Computed properties of CaSr5As4 (P-3m1)

CaSr5As4 was modelled from CaMg5As4 (P-3m1; itself a constructed crystal) by replacing Mg by Sr.

Method
r2SCAN: meta-GGA DFT (our DFT code), gave the structure
HSE06: hybrid DFT (our DFT code), at the r2SCAN geometry
PBEsol: plane-wave DFT (our DFT code), relaxed for itself
PET-MAD-S 1.6: machine-learned potential, relaxed for itself

Computing times, on virtual CPUs of a shared AMD EPYC server
Method | k-points | One run
r2SCAN (our DFT code) | 8×8×2 | 58 s on 1 CPU
r2SCAN (VASP) | 8×8×2 | not given
PBEsol (our DFT code) | 8×8×2 | 37 s on 1 CPU
MVS (VASP) | 8×8×2 | not given
LAK (VASP) | 8×8×2 | not given
HSEsol (our DFT code) | 5×5×1 | 37 s on 2 CPUs
HSE06 (our DFT code) | 8×8×2 | 48 s on 8 CPUs
PET-MAD-S 1.6 | n/a | 1.1 s on 1 CPU
One run is the wall time to compute the 10-atom cell from scratch, at fixed geometry with those k-points, plus any analysis of its bands, orbitals and charges, which differs between methods.

The cell's proportions changed by 23% as it relaxed.

Properties
Property | Method and value
Band gap (eV) | r2SCAN gives 1.09, HSE06 gives 1.36, PBEsol gives 0.53
Formation energy (eV/atom) | r2SCAN gives −1.316, PBEsol gives −1.097, PET-MAD-S 1.6 gives −1.322
Volume per atom (Å³) | r2SCAN gives 32.20, PBEsol gives 30.83, PET-MAD-S 1.6 gives 32.42
Bulk modulus (GPa) | PBEsol gives 37, PET-MAD-S 1.6 gives 33
Harmonic-mean electron mass (m_e) | r2SCAN gives 0.516, PBEsol gives 0.424
Harmonic-mean hole mass (m_e) | r2SCAN gives 0.39, HSE06 gives 0.35, PBEsol gives 0.26

In r2SCAN the gap is indirect; the valence edge is mainly As p; the conduction edge is mainly Sr d.

Stability
At 0 K, PBEsol finds no imaginary vibration at the zone centre.

Structure
data_CaSr5As4
_symmetry_space_group_name_H-M 'P-3m1'
_symmetry_Int_Tables_number 164
_cell_length_a 5.158
_cell_length_b 5.158
_cell_length_c 13.976
_cell_angle_alpha 90
_cell_angle_beta 90
_cell_angle_gamma 120
loop_
_atom_site_label
_atom_site_fract_x
_atom_site_fract_y
_atom_site_fract_z
Sr1 0 0 0.5
Sr2 0.3333 0.6667 0.15
Sr3 0.6667 0.3333 0.331
Ca1 0 0 0
As1 0.3333 0.6667 0.3839
As2 0.6667 0.3333 0.1003